Relaxed crystal structures

Sc2ZrNbN4 (R-3m), relaxed in r2SCAN:
{"group": "R-3m", "cell": {"a": 3.17, "c": 31.167}, "sites": [["Zr", "3a", 0, 0, 0], ["Nb", "3b", 0, 0, 0.5], ["Sc", "6c", 0, 0, 0.248], ["N", "6c", 0, 0, 0.3758], ["N", "6c", 0, 0, 0.1262]]}

Sc2ZrTiN4 (R-3m), relaxed in r2SCAN:
{"group": "R-3m", "cell": {"a": 3.144, "c": 30.884}, "sites": [["Zr", "3a", 0, 0, 0], ["Ti", "3b", 0, 0, 0.5], ["Sc", "6c", 0, 0, 0.247], ["N", "6c", 0, 0, 0.3763], ["N", "6c", 0, 0, 0.1283]]}

Sc4Zr3NbN8 (I4/mmm), relaxed in r2SCAN:
{"group": "I4/mmm", "cell": {"a": 6.386, "c": 9.007}, "sites": [["Nb", "2a", 0, 0, 0], ["Zr", "2b", 0, 0, 0.5], ["Zr", "4c", 0, 0.5, 0], ["Sc", "8f", 0.25, 0.25, 0.25], ["N", "8h", 0.2496, 0.2496, 0], ["N", "4e", 0, 0, 0.248], ["N", "4d", 0, 0.5, 0.25]]}

Sc3ZrNb2N6 (Cmcm), relaxed in r2SCAN:
{"group": "Cmcm", "cell": {"a": 9.324, "b": 5.386, "c": 10.602}, "sites": [["Zr", "4c", 0, 0.333, 0.25], ["Nb", "8g", 0.3337, 0.3335, 0.25], ["Sc", "4a", 0, 0, 0], ["Sc", "8e", 0.3335, 0, 0], ["N", "8f", 0, 0.6715, 0.1231], ["N", "16h", 0.3309, 0.6643, 0.1225]]}

Sc3ZrNb2N6 (Cmcm), relaxed in PBEsol:
{"group": "Cmcm", "cell": {"a": 9.266, "b": 5.353, "c": 10.51}, "sites": [["Zr", "4c", 0, 0.333, 0.25], ["Nb", "8g", 0.3335, 0.3335, 0.25], ["Sc", "4a", 0, 0, 0], ["Sc", "8e", 0.3339, 0, 0], ["N", "8f", 0, 0.672, 0.1238], ["N", "16h", 0.3306, 0.664, 0.1232]]}

Sc4Zr3NbN8 (R-3m), relaxed in r2SCAN:
{"group": "R-3m", "cell": {"a": 6.371, "c": 15.702}, "sites": [["Nb", "3a", 0, 0, 0], ["Zr", "9e", 0.5, 0, 0], ["Sc", "3b", 0, 0, 0.5], ["Sc", "9d", 0.5, 0, 0.5], ["N", "6c", 0, 0, 0.2499], ["N", "18h", 0.501, 0.499, 0.2499]]}

ScZrN2 (P-3m1), relaxed in r2SCAN:
{"group": "P-3m1", "cell": {"a": 3.21, "c": 15.758}, "sites": [["Zr", "1a", 0, 0, 0], ["Zr", "2d", "1/3", "2/3", 0.1696], ["Sc", "2d", "1/3", "2/3", 0.6623], ["Sc", "1b", 0, 0, 0.5], ["N", "2c", 0, 0, 0.2524], ["N", "2d", "1/3", "2/3", 0.4175], ["N", "2d", "1/3", "2/3", 0.915]]}

ScZrN2 (P-3m1), relaxed in r2SCAN:
{"group": "P-3m1", "cell": {"a": 3.211, "c": 31.524}, "sites": [["Zr", "2d", "1/3", "2/3", 0.9578], ["Zr", "2c", 0, 0, 0.127], ["Zr", "2d", "1/3", "2/3", 0.2116], ["Sc", "2d", "1/3", "2/3", 0.7038], ["Sc", "2c", 0, 0, 0.3777], ["Sc", "2d", "1/3", "2/3", 0.4592], ["N", "1a", 0, 0, 0], ["N", "2d", "1/3", "2/3", 0.0846], ["N", "2d", "1/3", "2/3", 0.8303], ["N", "2c", 0, 0, 0.2529], ["N", "2d", "1/3", "2/3", 0.3352], ["N", "2d", "1/3", "2/3", 0.5824], ["N", "1b", 0, 0, 0.5]]}

ScZrN2 (R-3m), relaxed in PBEsol:
{"group": "R-3m", "cell": {"a": 3.189, "c": 78.204}, "sites": [["Zr", "3a", 0, 0, 0], ["Zr", "6c", 0, 0, 0.2995], ["Zr", "6c", 0, 0, 0.401], ["Sc", "6c", 0, 0, 0.1015], ["Sc", "6c", 0, 0, 0.1993], ["Sc", "3b", 0, 0, 0.5], ["N", "6c", 0, 0, 0.3503], ["N", "6c", 0, 0, 0.0509], ["N", "6c", 0, 0, 0.2491], ["N", "6c", 0, 0, 0.4505], ["N", "6c", 0, 0, 0.1502]]}
